Relaxed structures: GaSb/In0.6875Ga0.3125As0.9375Sb0.0625 on In0.6875Ga0.3125As0.9375Sb0.0625(001)

Each layer is strained to the substrate's lattice, and an alloy is one quasirandom cell.

Bulk GaSb, strained in its (001) plane (GaSb), relaxed in r2SCAN+rVV10:
{"group": "I-4m2", "cell": {"a": 4.227, "c": 6.224}, "sites": [["Ga", "2a", 0, 0, 0], ["Sb", "2d", 0, 0.5, 0.75]]}

Bulk In0.6875Ga0.3125As0.9375Sb0.0625, strained in its (001) plane (15 As, 5 Ga, 11 In and 1 Sb atoms), relaxed in r2SCAN+rVV10:
32
Lattice="8.4542 0 0 0 8.4542 0 0 0 11.9701" pbc="T T T"
In 0.075 8.439 0.59
Ga 4.168 8.436 0.571
In 4.242 4.246 0.672
In 8.435 4.252 0.676
As 2.219 0.005 2.089
Sb 6.252 8.441 2.132
As 2.1 4.225 2.215
As 6.351 4.229 2.252
In 2.11 2.076 3.735
In 2.108 6.38 3.722
In 6.353 2.151 3.84
In 6.353 6.292 3.829
As 4.203 2.126 5.318
As 4.211 6.328 5.284
As 0.028 2.013 5.388
As 0.015 6.436 5.356
In 4.232 4.246 6.84
In 8.448 4.242 6.839
In 4.243 8.437 6.817
Ga 8.439 8.432 6.823
As 2.02 8.361 8.235
As 6.429 0 8.312
As 2.123 4.329 8.346
As 6.326 4.224 8.421
In 2.111 2.095 9.7
Ga 6.338 2.08 9.728
Ga 2.106 6.367 9.695
Ga 6.342 6.372 9.718
As 0.011 6.326 11.029
As 8.365 2.137 11.108
As 4.208 6.428 11.081
As 4.304 2.028 11.161

A superlattice of the two layers (22 As, 30 Ga, 18 In and 26 Sb atoms), relaxed in r2SCAN:
96
Lattice="8.4542 0 0 0 8.4542 0 0 0 36.6323" pbc="T T T"
Ga 0.019 0.004 0.802
Ga 4.223 0.004 0.829
Ga 0.04 4.222 0.802
Ga 4.195 4.223 0.857
Sb 6.354 0.001 2.35
Sb 6.357 4.226 2.338
Sb 2.113 0.004 2.376
Sb 2.103 4.221 2.41
Ga 2.111 2.104 3.934
Ga 6.349 2.117 3.894
Ga 2.111 6.349 3.925
Ga 6.348 6.337 3.892
Sb 4.239 2.112 5.455
Sb 8.447 2.111 5.463
Sb 4.237 6.342 5.452
Sb 8.448 6.343 5.459
Ga 4.231 -0.001 7.004
Ga 8.449 -0.001 7.004
Ga 4.23 4.228 7.001
Ga 8.451 4.228 7.001
Sb 2.109 0 8.548
Sb 2.111 4.228 8.545
Sb 6.342 4.228 8.549
Sb 6.343 0 8.55
Ga 2.104 2.116 10.097
Ga 6.344 2.113 10.093
Ga 2.104 6.339 10.096
Ga 6.344 6.342 10.092
Sb 4.228 2.109 11.628
Sb 4.228 6.346 11.626
Sb 8.446 2.119 11.656
Sb 8.446 6.336 11.654
Ga 4.222 -0.001 13.179
Ga 8.447 -0.001 13.2
Ga 4.238 4.229 13.158
Ga 8.43 4.229 13.219
Sb 2.136 4.23 14.702
Sb 2.118 8.451 14.732
Sb 6.323 8.453 14.74
Sb 6.302 4.229 14.767
Ga 2.136 2.131 16.253
Ga 6.297 2.1 16.309
Ga 2.135 6.323 16.266
Ga 6.298 6.355 16.315
Sb 0.014 2.147 17.753
Sb 0.011 6.309 17.768
Sb 4.189 2.076 17.876
Sb 4.192 6.379 17.888
In 0.11 0.007 19.465
Ga 4.113 0.007 19.467
In 4.219 4.222 19.647
In 8.451 4.221 19.581
As 2.206 0.004 21.017
Sb 6.251 0.017 20.965
As 2.078 4.221 21.162
As 6.367 4.206 21.153
In 2.102 6.382 22.642
In 2.104 2.07 22.659
In 6.359 2.132 22.739
In 6.36 6.315 22.673
As 4.211 2.121 24.211
As 4.232 6.331 24.156
As 8.451 6.442 24.236
As 0.022 2.006 24.288
In 8.442 4.246 25.712
In 4.242 4.25 25.714
In 4.249 8.43 25.698
Ga 8.435 8.428 25.705
As 2.019 8.357 27.1
As 2.123 4.33 27.207
As 6.434 8.452 27.183
As 6.331 4.224 27.294
In 2.108 2.092 28.559
Ga 6.348 2.076 28.588
Ga 2.105 6.367 28.553
Ga 6.35 6.375 28.576
As 0.013 6.331 29.887
As 4.214 6.437 29.914
As 4.311 2.019 30.001
As 8.366 2.132 29.975
In 4.252 4.251 31.44
In 0.074 8.434 31.429
Ga 4.179 8.432 31.38
In 8.434 4.257 31.495
As 2.237 0 32.896
As 2.132 4.229 32.98
As 6.328 4.248 33.039
Sb 6.245 8.424 32.967
In 2.153 2.096 34.498
In 2.153 6.36 34.501
In 6.327 2.176 34.613
In 6.326 6.27 34.666
As 0.042 2.112 36.087
As 4.205 2.128 36.145
As 0.054 6.34 36.106
As 4.192 6.326 36.165
